Relaxed structures: Fm-3m Pt(111) on R-3m MgCN2(01-12)

15 cells of Pt(111) on 6 of MgCN2(01-12), with [10-1] along [4-1-3-1]; the film is strained by +0.1% and −2.1% in the plane and +1.5% along its normal. The learned potential PET-MAD placed the film on the substrate, for up to three pairs of terminations. DFT then relaxed up to 6 Å on each side of the interface, with the rest of the substrate held and the rest of the film rigid, and the same atoms of each slab alone.

The interface (C42Mg42N84Pt90), relaxed in r2SCAN+rVV10:
258
Lattice="6.4857 5.0642 0 -6.4857 10.1284 0 0 0 44.8" pbc="T T F"
N 1.62 2.479 7.271
N -1.623 7.543 7.271
N 1.62 7.543 7.271
N 4.863 7.543 7.271
N -1.623 12.607 7.271
N 1.62 12.607 7.271
C 1.621 1.314 7.597
C -1.621 6.379 7.597
C 1.622 6.379 7.597
C 4.864 6.379 7.597
C -1.621 11.443 7.597
C 1.621 11.443 7.597
Mg -0.001 3.781 7.71
Mg 3.241 3.781 7.71
Mg -3.244 8.845 7.71
Mg -0.001 8.845 7.71
Mg 3.241 8.845 7.71
Mg -0.001 13.909 7.71
N -1.622 5.197 7.964
N 1.621 5.197 7.964
N 4.864 5.197 7.964
N -4.865 10.261 7.964
N -1.622 10.261 7.964
N 1.621 10.261 7.964
N -0.001 3.556 9.843
N 3.242 3.556 9.843
N -3.244 8.62 9.843
N -0.001 8.62 9.843
N 3.242 8.62 9.843
N -0.001 13.684 9.843
Mg -1.623 4.945 10.206
Mg 1.62 4.945 10.206
Mg 4.863 4.945 10.206
Mg -4.866 10.01 10.206
Mg -1.623 10.01 10.206
Mg 1.62 10.01 10.206
C -0.001 2.411 10.256
C -3.244 7.475 10.256
C -0.001 7.475 10.256
C 3.242 7.475 10.256
C -3.244 12.539 10.256
C -0.001 12.539 10.256
N -0.001 1.263 10.669
N -3.244 6.327 10.669
N -0.001 6.327 10.669
N 3.242 6.327 10.669
N -3.243 11.391 10.669
N -0.001 11.391 10.669
N -1.621 4.582 12.388
N 1.621 4.582 12.388
N 4.864 4.582 12.388
N -4.864 9.646 12.388
N -1.621 9.646 12.388
N 1.621 9.646 12.388
Mg 0 0.911 12.841
C -1.621 3.443 12.841
C 1.621 3.443 12.841
Mg -3.243 5.975 12.841
Mg 0 5.975 12.841
Mg 3.243 5.975 12.841
C -4.864 8.507 12.841
C -1.621 8.507 12.841
C 1.621 8.507 12.841
Mg -3.243 11.039 12.841
Mg 0 11.039 12.841
C -1.621 13.572 12.841
N 1.621 2.304 13.294
N -1.621 7.369 13.294
N 1.621 7.369 13.294
N 4.864 7.369 13.294
N -1.621 12.433 13.294
N 1.621 12.433 13.294
N 0 0.556 14.997
N -3.243 5.62 14.997
N 0 5.62 14.997
N 3.243 5.62 14.997
N -3.243 10.684 14.997
N 0 10.684 14.997
Mg 1.621 1.949 15.45
C 0 4.481 15.45
C 3.243 4.481 15.45
Mg -1.621 7.013 15.45
Mg 1.621 7.013 15.45
Mg 4.864 7.013 15.45
C -3.243 9.546 15.45
C 0 9.546 15.45
C 3.243 9.546 15.45
Mg -1.621 12.078 15.45
Mg 1.621 12.078 15.45
C 0 14.61 15.45
N 0 3.343 15.903
N 3.243 3.343 15.903
N -3.243 8.407 15.903
N 0 8.407 15.903
N 3.243 8.407 15.903
N 0 13.471 15.903
N 1.621 1.594 17.607
N -1.621 6.658 17.607
N 1.621 6.658 17.607
N 4.864 6.658 17.607
N -1.621 11.723 17.607
N 1.621 11.723 17.607
Mg 0 2.988 18.06
Mg 3.243 2.988 18.06
C -1.621 5.52 18.06
C 1.621 5.52 18.06
C 4.864 5.52 18.06
Mg -3.243 8.052 18.06
Mg 0 8.052 18.06
Mg 3.243 8.052 18.06
C -4.864 10.584 18.06
C -1.621 10.584 18.06
C 1.621 10.584 18.06
Mg 0 13.116 18.06
N -1.621 4.381 18.513
N 1.621 4.381 18.513
N 4.864 4.381 18.513
N -4.864 9.445 18.513
N -1.621 9.445 18.513
N 1.621 9.445 18.513
N -0.006 2.613 20.212
N 3.247 2.597 20.204
N -3.24 7.724 20.238
N -0.005 7.732 20.248
N 3.228 7.697 20.241
N 0.009 12.752 20.217
Mg 1.616 4.031 20.626
C 3.244 6.535 20.633
C -0.015 6.573 20.647
C 0.006 1.473 20.656
Mg -1.634 4.026 20.672
Mg 4.868 4.017 20.658
C -3.243 6.583 20.687
Mg -4.863 9.1 20.666
Mg -1.622 9.1 20.709
Mg 1.617 9.116 20.709
C -3.241 11.607 20.695
C -0.018 11.638 20.719
N -0.027 5.418 21.039
N 3.256 5.377 21.018
N 0.021 0.334 21.101
N -3.246 5.448 21.134
N -3.244 10.485 21.189
N -0.041 10.523 21.225
N 1.642 3.688 22.75
N -1.589 3.731 22.824
N -1.622 13.719 22.843
N -1.649 8.67 22.933
N -4.921 8.777 22.852
N 1.615 8.852 22.872
C -1.623 2.533 23.119
C 1.611 7.643 23.131
Mg 0.032 5.071 23.231
C 1.597 2.584 23.253
Mg -3.213 5.03 23.328
Mg 3.22 5.106 23.251
Mg 6.439 5.093 23.303
N 1.609 6.457 23.346
C -4.802 7.664 23.339
Mg -3.314 10.123 23.347
C -1.691 12.616 23.349
N 4.828 6.417 23.373
C -1.605 7.553 23.419
Mg 0.022 10.155 23.4
N 1.555 1.463 23.764
N -1.564 6.374 23.802
N -1.744 11.465 23.809
N 1.799 11.604 23.82
Pt 1.481 2.064 25.929
Pt -1.514 5.865 25.905
Pt -2.311 11.269 25.937
Pt 1.083 4.805 26.015
Pt -4.192 6.795 25.993
Pt -1.098 3.124 26.091
Pt 3.649 3.846 26.05
Pt 5.812 5.479 26.1
Pt 3.232 6.496 26.132
Pt -1.956 8.554 26.095
Pt 2.806 9.172 26.091
Pt -4.526 9.519 26.091
Pt 0.208 10.16 26.148
Pt 0.663 7.505 26.153
Pt -0.224 12.966 26.194
Pt 0.547 3.257 28.301
Pt -2.075 4.338 28.336
Pt -2.541 7.01 28.294
Pt -2.936 9.733 28.35
Pt -3.378 12.402 28.274
Pt 2.655 4.994 28.42
Pt 0.065 5.97 28.367
Pt 4.823 6.7 28.434
Pt -5.101 8.027 28.423
Pt -0.368 8.682 28.447
Pt 1.792 10.396 28.422
Pt -5.553 10.713 28.39
Pt -0.803 11.415 28.427
Pt 2.233 7.7 28.463
Pt -1.251 14.125 28.457
Pt 2.118 3.471 30.636
Pt -0.46 4.479 30.629
Pt -3.056 5.525 30.637
Pt -3.926 10.915 30.629
Pt -0.034 1.798 30.662
Pt 4.272 5.198 30.696
Pt 1.671 6.186 30.693
Pt -0.92 7.178 30.664
Pt 3.848 7.903 30.689
Pt -3.489 8.211 30.654
Pt 1.248 8.903 30.702
Pt -1.347 9.905 30.674
Pt 0.813 11.603 30.695
Pt -1.8 12.611 30.683
Pt 0.395 14.296 30.697
Pt 1.581 1.985 32.946
Pt -1.013 2.997 32.946
Pt 3.743 3.673 32.946
Pt 1.149 4.685 32.946
Pt 5.905 5.361 32.946
Pt -1.446 5.698 32.946
Pt 3.31 6.373 32.946
Pt -4.04 6.711 32.946
Pt 0.716 7.386 32.946
Pt -1.878 8.399 32.946
Pt 2.878 9.074 32.946
Pt -4.472 9.412 32.946
Pt 0.284 10.087 32.946
Pt -2.311 11.1 32.946
Pt -0.149 12.788 32.946
Pt 0.571 3.217 35.23
Pt -2.024 4.23 35.23
Pt 2.733 4.905 35.23
Pt 0.138 5.918 35.23
Pt 4.895 6.593 35.23
Pt -2.456 6.931 35.23
Pt 2.3 7.606 35.23
Pt -5.05 7.944 35.23
Pt -0.294 8.619 35.23
Pt -2.888 9.632 35.23
Pt 1.868 10.307 35.23
Pt -5.483 10.645 35.23
Pt -0.726 11.32 35.23
Pt -3.321 12.333 35.23
Pt -1.159 14.021 35.23
Pt -0.008 1.754 37.554
Pt 2.154 3.442 37.554
Pt -0.44 4.455 37.554
Pt 4.316 5.13 37.554
Pt -3.035 5.468 37.554
Pt 1.722 6.143 37.554
Pt -0.873 7.156 37.554
Pt 3.883 7.831 37.554
Pt -3.467 8.169 37.554
Pt 1.289 8.844 37.554
Pt -1.305 9.857 37.554
Pt -3.899 10.869 37.554
Pt 0.857 11.545 37.554
Pt -1.737 12.558 37.554
Pt 0.425 14.246 37.554

The strained slab of Fm-3m Pt(111) alone (Pt90), relaxed in r2SCAN+rVV10:
90
Lattice="6.4857 5.0642 0 -6.4857 10.1284 0 0 0 25.6" pbc="T T F"
Pt 1.483 2.119 7.073
Pt -1.111 3.132 7.073
Pt 3.645 3.807 7.073
Pt 1.051 4.82 7.073
Pt 5.807 5.495 7.073
Pt -1.544 5.833 7.073
Pt 3.213 6.508 7.074
Pt -4.138 6.846 7.074
Pt 0.618 7.521 7.073
Pt -1.976 8.534 7.073
Pt 2.78 9.209 7.074
Pt -4.57 9.547 7.073
Pt 0.186 10.222 7.074
Pt -2.408 11.235 7.073
Pt -0.246 12.923 7.074
Pt 0.473 3.315 9.391
Pt -2.121 4.328 9.391
Pt 2.635 5.004 9.391
Pt 0.041 6.016 9.391
Pt 4.797 6.692 9.391
Pt -2.553 7.029 9.391
Pt 2.202 7.705 9.391
Pt -5.148 8.042 9.391
Pt -0.392 8.717 9.391
Pt -2.986 9.73 9.391
Pt 1.77 10.406 9.391
Pt -5.58 10.743 9.391
Pt -0.824 11.419 9.391
Pt -3.418 12.431 9.391
Pt -1.257 14.12 9.391
Pt -0.094 1.826 11.665
Pt 2.068 3.514 11.665
Pt -0.526 4.527 11.665
Pt 4.23 5.202 11.666
Pt -3.12 5.539 11.665
Pt 1.636 6.215 11.665
Pt -0.959 7.228 11.665
Pt 3.798 7.903 11.665
Pt -3.553 8.24 11.665
Pt 1.203 8.916 11.665
Pt -1.391 9.929 11.665
Pt -3.985 10.941 11.665
Pt 0.771 11.617 11.666
Pt -1.823 12.63 11.665
Pt 0.339 14.317 11.665
Pt 1.509 2.012 13.941
Pt -1.085 3.024 13.941
Pt 3.671 3.7 13.941
Pt 1.077 4.713 13.941
Pt 5.833 5.388 13.941
Pt -1.518 5.725 13.941
Pt 3.239 6.401 13.941
Pt -4.112 6.738 13.941
Pt 0.644 7.413 13.941
Pt -1.95 8.426 13.941
Pt 2.806 9.101 13.941
Pt -4.544 9.439 13.941
Pt 0.212 10.114 13.941
Pt -2.382 11.127 13.941
Pt -0.221 12.815 13.941
Pt 0.499 3.244 16.225
Pt -2.095 4.257 16.225
Pt 2.661 4.932 16.225
Pt 0.066 5.945 16.225
Pt 4.823 6.62 16.225
Pt -2.528 6.958 16.225
Pt 2.228 7.633 16.225
Pt -0.366 8.646 16.225
Pt -2.96 9.659 16.225
Pt 1.796 10.334 16.225
Pt -5.554 10.672 16.225
Pt -0.798 11.347 16.225
Pt -3.393 12.36 16.225
Pt 1.364 13.035 16.225
Pt -1.231 14.048 16.225
Pt -0.08 1.781 18.548
Pt 2.082 3.469 18.548
Pt -0.512 4.482 18.548
Pt 4.244 5.157 18.548
Pt -3.106 5.495 18.548
Pt 1.65 6.17 18.548
Pt -0.945 7.183 18.548
Pt 3.812 7.858 18.548
Pt -3.539 8.196 18.548
Pt 1.217 8.871 18.548
Pt -1.377 9.884 18.548
Pt -3.971 10.897 18.548
Pt 0.785 11.572 18.548
Pt -1.809 12.585 18.548
Pt 0.353 14.273 18.548
